Relaxed structures: P42/nmc HfO2(001) on Fm-3m BaS(100)

8 cells of HfO2(001) on 5 of BaS(100), with [1-10] along [01-3]; the film is strained by +0.2% and +0.2% in the plane and +0.1% along its normal. The learned potential PET-MAD placed the film on the substrate, for up to three pairs of terminations. DFT then relaxed up to 6 Å on each side of the interface, with the rest of the substrate held and the rest of the film rigid, and the same atoms of each slab alone.

The interface (30 Ba, 56 Hf, 112 O and 30 S atoms), relaxed in r2SCAN+rVV10:
228
Lattice="4.517 9.034 0 -9.034 4.517 0 0 0 50.4" pbc="T T F"
Ba -2.255 2.259 7.152
S -9.032 4.519 7.159
S -4.515 4.519 7.159
S 0.002 4.519 7.159
Ba -6.772 6.776 7.152
Ba -2.255 6.776 7.152
Ba 2.262 6.776 7.152
S -4.515 9.036 7.159
S 0.002 9.036 7.159
Ba -2.255 11.293 7.152
S -2.257 2.264 10.284
Ba -9.03 4.521 10.292
Ba -4.513 4.521 10.292
Ba 0.004 4.521 10.292
S -6.774 6.781 10.284
S -2.257 6.781 10.284
S 2.26 6.781 10.284
Ba -4.513 9.038 10.292
Ba 0.004 9.038 10.292
S -2.257 11.298 10.284
S 0 0 13.501
Ba -2.259 2.259 13.501
S -4.517 4.517 13.501
S 0 4.517 13.501
Ba -6.775 6.776 13.501
Ba -2.259 6.776 13.501
Ba 2.259 6.776 13.501
S -4.517 9.034 13.501
S 0 9.034 13.501
Ba -2.258 11.293 13.501
Ba 0 0 16.695
S -2.259 2.259 16.695
Ba -4.517 4.517 16.695
Ba 0 4.517 16.695
S -6.775 6.776 16.695
S -2.259 6.776 16.695
S 2.259 6.776 16.695
Ba -4.517 9.034 16.695
Ba 0 9.034 16.695
S -2.258 11.293 16.695
S -9.019 4.543 19.833
Ba -2.255 6.771 19.785
Ba -2.29 2.252 19.87
S -0.026 4.529 19.931
Ba -6.778 6.791 19.939
Ba 2.252 6.776 19.892
S -0.048 8.978 19.93
Ba -2.255 11.285 19.876
S -4.51 4.594 19.964
S -4.496 8.977 19.957
S -2.295 2.218 22.875
S 2.195 6.813 22.941
S -2.276 11.323 22.886
Ba 4.458 9.013 23.018
Ba -4.599 4.383 23.239
Ba 0.085 4.376 23.209
S -6.797 6.799 23.293
Ba 0.092 9.131 23.26
Ba -4.606 9.32 23.29
S -1.996 6.205 24.623
O -4.517 7.724 25.361
O -0.892 3.146 25.633
O 1.797 4.583 25.646
O -5.753 5.157 25.624
O 0.782 8.001 25.736
O 4.302 8.955 25.668
O -3.829 10.271 25.749
O -0.207 11.09 25.701
Hf -6.324 7.173 25.885
Hf -1.741 4.684 26.49
Hf 1.318 6.233 26.655
Hf -0.619 1.54 26.795
Hf -5.285 3.685 26.797
Hf -4.276 11.869 26.779
Hf -3.516 8.564 26.857
Hf 0.271 9.538 26.881
O -7.758 6.465 27.348
O -3.394 4.096 27.376
O -1.557 8.938 27.514
O -0.486 5.782 27.57
O 3.004 6.862 27.579
O 2.079 10.097 27.661
O -2.524 12.215 27.695
O -5.219 7.895 27.824
O -2.836 6.843 28.129
O -1.173 3.234 28.265
O 1.685 4.862 28.323
O -5.612 5.183 28.38
O 0.739 7.967 28.408
O 4.313 9.032 28.353
O -3.802 10.089 28.368
O -0.25 11.164 28.399
Hf -1.101 7.398 29.091
Hf -3.039 2.92 29.195
Hf -7.479 5.209 29.159
Hf -5.601 9.616 29.228
Hf 0.219 4.134 29.427
Hf -4.356 6.385 29.375
Hf 2.489 8.574 29.376
Hf -2.071 10.827 29.399
O 0.909 2.342 30.195
O -3.611 4.578 30.223
O -2.583 1.311 30.308
O -0.387 5.871 30.313
O 3.155 6.816 30.279
O -1.392 9.041 30.255
O -2.624 12.585 30.314
O -4.904 8.097 30.401
O -2.704 6.863 30.816
O -1.36 3.535 30.872
O 1.834 4.609 30.87
O -5.916 5.785 30.864
O 4.058 9.126 30.912
O -3.523 10.316 30.934
O -0.468 11.374 30.906
O 1.045 8.085 30.963
Hf -0.959 1.788 31.893
Hf -5.476 4.047 31.893
Hf -2.088 5.176 31.893
Hf 1.3 6.305 31.893
Hf -6.605 7.434 31.893
Hf -3.217 8.564 31.893
Hf 0.17 9.693 31.893
Hf -4.347 11.951 31.893
O 0.735 2.351 32.928
O -3.781 4.609 32.928
O -0.394 5.739 32.928
O 2.994 6.868 32.928
O -4.911 7.997 32.928
O -1.523 9.126 32.928
O 1.865 10.256 32.928
O -2.652 12.514 32.928
O -1.522 3.48 33.437
O 1.866 4.61 33.437
O -6.039 5.739 33.437
O -2.651 6.868 33.437
O 0.737 7.997 33.437
O 4.125 9.127 33.437
O -3.78 10.256 33.437
O -0.392 11.385 33.437
Hf -3.217 2.917 34.472
Hf 0.171 4.046 34.472
Hf -7.734 5.175 34.472
Hf -4.346 6.304 34.472
Hf -0.958 7.434 34.472
Hf 2.43 8.563 34.472
Hf -5.475 9.692 34.472
Hf -2.087 10.821 34.472
O 0.736 2.352 35.507
O -3.781 4.611 35.507
O -0.393 5.74 35.507
O 2.995 6.869 35.507
O -4.91 7.999 35.507
O -1.522 9.128 35.507
O 1.866 10.257 35.507
O -2.651 12.516 35.507
O -1.523 3.481 36.015
O 1.865 4.61 36.015
O -6.04 5.739 36.015
O -2.652 6.869 36.015
O 0.736 7.998 36.015
O 4.123 9.127 36.015
O -3.781 10.257 36.015
O -0.394 11.386 36.015
Hf -0.959 1.788 37.049
Hf -5.476 4.047 37.049
Hf -2.088 5.176 37.049
Hf 1.3 6.305 37.049
Hf -6.605 7.434 37.049
Hf -3.217 8.564 37.049
Hf 0.17 9.693 37.049
Hf -4.347 11.951 37.049
O 0.737 2.348 38.058
O -3.78 4.606 38.058
O -0.392 5.736 38.058
O 2.995 6.865 38.058
O -4.91 7.994 38.058
O -1.522 9.123 38.058
O 1.866 10.253 38.058
O -2.651 12.511 38.058
O -1.521 3.477 38.662
O 1.867 4.607 38.662
O -6.037 5.736 38.662
O -2.65 6.865 38.662
O 0.738 7.994 38.662
O 4.126 9.124 38.662
O -3.779 10.253 38.662
O -0.391 11.382 38.662
Hf -3.218 2.916 39.657
Hf 0.169 4.045 39.657
Hf -7.735 5.175 39.657
Hf -4.347 6.304 39.657
Hf -0.96 7.433 39.657
Hf 2.428 8.562 39.657
Hf -5.477 9.692 39.657
Hf -2.089 10.821 39.657
O 0.758 2.359 40.628
O -3.759 4.618 40.628
O -0.371 5.747 40.628
O 3.017 6.876 40.628
O -4.888 8.005 40.628
O -1.5 9.135 40.628
O 1.888 10.264 40.628
O -2.629 12.522 40.628
O -1.492 3.488 41.365
O 1.896 4.617 41.365
O -6.009 5.747 41.365
O -2.621 6.876 41.365
O 0.766 8.005 41.365
O 4.154 9.134 41.365
O -3.751 10.264 41.365
O -0.363 11.393 41.365
Hf -0.933 1.794 42.294
Hf -5.45 4.052 42.294
Hf -2.062 5.181 42.294
Hf 1.326 6.311 42.294
Hf -6.579 7.44 42.294
Hf -3.191 8.569 42.294
Hf 0.196 9.698 42.294
Hf -4.32 11.957 42.294
O 0.761 2.363 43.235
O -3.756 4.621 43.235
O -0.368 5.75 43.235
O 3.019 6.88 43.235
O -4.885 8.009 43.235
O -1.498 9.138 43.235
O 1.89 10.268 43.235
O -2.627 12.526 43.235

The strained slab of P42/nmc HfO2(001) alone (56 Hf and 112 O atoms), relaxed in r2SCAN+rVV10:
168
Lattice="4.517 9.034 0 -9.034 4.517 0 0 0 30.72" pbc="T T F"
O -1.327 2.87 6.598
O 1.856 4.591 6.612
O -6.04 5.721 6.613
O -2.46 6.256 6.597
O 0.737 7.981 6.612
O -3.59 9.642 6.598
O -0.407 11.363 6.612
O -4.72 13.031 6.599
Hf -0.757 1.144 7.514
Hf -5.493 4.062 7.541
Hf -1.881 4.533 7.513
Hf 1.284 6.323 7.54
Hf -6.622 7.451 7.539
Hf -3.016 7.918 7.513
Hf 0.153 9.709 7.54
Hf -4.142 11.307 7.513
O 0.849 1.994 8.423
O -3.675 4.247 8.421
O -0.285 5.395 8.433
O 3.099 6.511 8.425
O -4.81 7.647 8.432
O -1.412 8.768 8.423
O 1.965 9.911 8.432
O -2.546 12.168 8.432
O -1.471 3.307 9.264
O 1.978 4.228 9.273
O -5.918 5.354 9.275
O -2.607 6.691 9.264
O 0.856 7.62 9.273
O 4.168 8.954 9.265
O -3.732 10.081 9.264
O -0.282 11.003 9.274
Hf -3.237 2.915 10.197
Hf 0.165 4.054 10.211
Hf -7.737 5.18 10.2
Hf -4.366 6.307 10.211
Hf -0.962 7.438 10.198
Hf 2.409 8.566 10.21
Hf -5.496 9.692 10.2
Hf -2.095 10.829 10.211
O 0.735 2.334 11.194
O -3.777 4.592 11.193
O -0.399 5.73 11.199
O 2.998 6.853 11.194
O -4.91 7.99 11.198
O -1.527 9.108 11.194
O 1.866 10.249 11.198
O -2.659 12.504 11.199
O -1.518 3.483 11.793
O 1.852 4.618 11.785
O -6.041 5.75 11.786
O -2.665 6.865 11.793
O 0.734 8.009 11.785
O 4.113 9.125 11.793
O -3.779 10.258 11.793
O -0.409 11.392 11.785
Hf -0.966 1.79 12.798
Hf -5.483 4.048 12.798
Hf -2.095 5.177 12.798
Hf 1.292 6.306 12.798
Hf -6.612 7.436 12.798
Hf -3.225 8.565 12.798
Hf 0.163 9.694 12.798
Hf -4.354 11.953 12.798
O 0.728 2.352 13.834
O -3.789 4.611 13.834
O -0.401 5.74 13.834
O 2.987 6.869 13.834
O -4.918 7.999 13.834
O -1.53 9.128 13.834
O 1.857 10.257 13.834
O -2.66 12.516 13.834
O -1.529 3.482 14.342
O 1.859 4.611 14.342
O -6.046 5.74 14.342
O -2.658 6.869 14.342
O 0.73 7.999 14.342
O 4.117 9.128 14.342
O -3.788 10.257 14.342
O -0.4 11.386 14.342
Hf -3.224 2.918 15.377
Hf 0.164 4.047 15.377
Hf -7.741 5.176 15.377
Hf -4.353 6.306 15.377
Hf -0.966 7.435 15.377
Hf 2.422 8.564 15.377
Hf -5.483 9.694 15.377
Hf -2.095 10.823 15.377
O 0.729 2.354 16.412
O -3.788 4.612 16.412
O -0.4 5.742 16.412
O 2.987 6.871 16.412
O -4.917 8 16.412
O -1.529 9.129 16.412
O 1.858 10.258 16.412
O -2.659 12.517 16.412
O -1.53 3.482 16.92
O 1.857 4.612 16.92
O -6.047 5.741 16.92
O -2.66 6.87 16.92
O 0.728 7.999 16.92
O 4.116 9.129 16.92
O -3.789 10.258 16.92
O -0.401 11.387 16.92
Hf -0.966 1.79 17.954
Hf -5.483 4.048 17.954
Hf -2.095 5.177 17.954
Hf 1.292 6.306 17.954
Hf -6.612 7.436 17.954
Hf -3.225 8.565 17.954
Hf 0.163 9.694 17.954
Hf -4.354 11.953 17.954
O 0.729 2.349 18.963
O -3.788 4.608 18.963
O -0.4 5.737 18.963
O 2.988 6.866 18.963
O -4.917 7.996 18.963
O -1.529 9.125 18.963
O 1.859 10.254 18.963
O -2.658 12.513 18.963
O -1.528 3.479 19.567
O 1.86 4.608 19.567
O -6.045 5.737 19.567
O -2.657 6.867 19.567
O 0.731 7.996 19.567
O 4.118 9.125 19.567
O -3.786 10.254 19.567
O -0.399 11.383 19.567
Hf -3.226 2.917 20.562
Hf 0.162 4.047 20.562
Hf -7.743 5.176 20.562
Hf -4.355 6.305 20.562
Hf -0.967 7.435 20.562
Hf 2.421 8.564 20.562
Hf -5.484 9.693 20.562
Hf -2.096 10.822 20.562
O 0.751 2.361 21.533
O -3.766 4.619 21.533
O -0.378 5.748 21.533
O 3.009 6.878 21.533
O -4.895 8.007 21.533
O -1.508 9.136 21.533
O 1.88 10.265 21.533
O -2.637 12.524 21.533
O -1.5 3.49 22.27
O 1.888 4.619 22.27
O -6.017 5.748 22.27
O -2.629 6.877 22.27
O 0.759 8.007 22.27
O 4.147 9.136 22.27
O -3.758 10.265 22.27
O -0.37 11.394 22.27
Hf -0.94 1.795 23.199
Hf -5.457 4.053 23.199
Hf -2.069 5.183 23.199
Hf 1.318 6.312 23.199
Hf -6.586 7.441 23.199
Hf -3.199 8.57 23.199
Hf 0.189 9.7 23.199
Hf -4.328 11.958 23.199
O 0.754 2.364 24.14
O -3.763 4.623 24.14
O -0.376 5.752 24.14
O 3.012 6.881 24.14
O -4.893 8.01 24.14
O -1.505 9.14 24.14
O 1.883 10.269 24.14
O -2.634 12.527 24.14
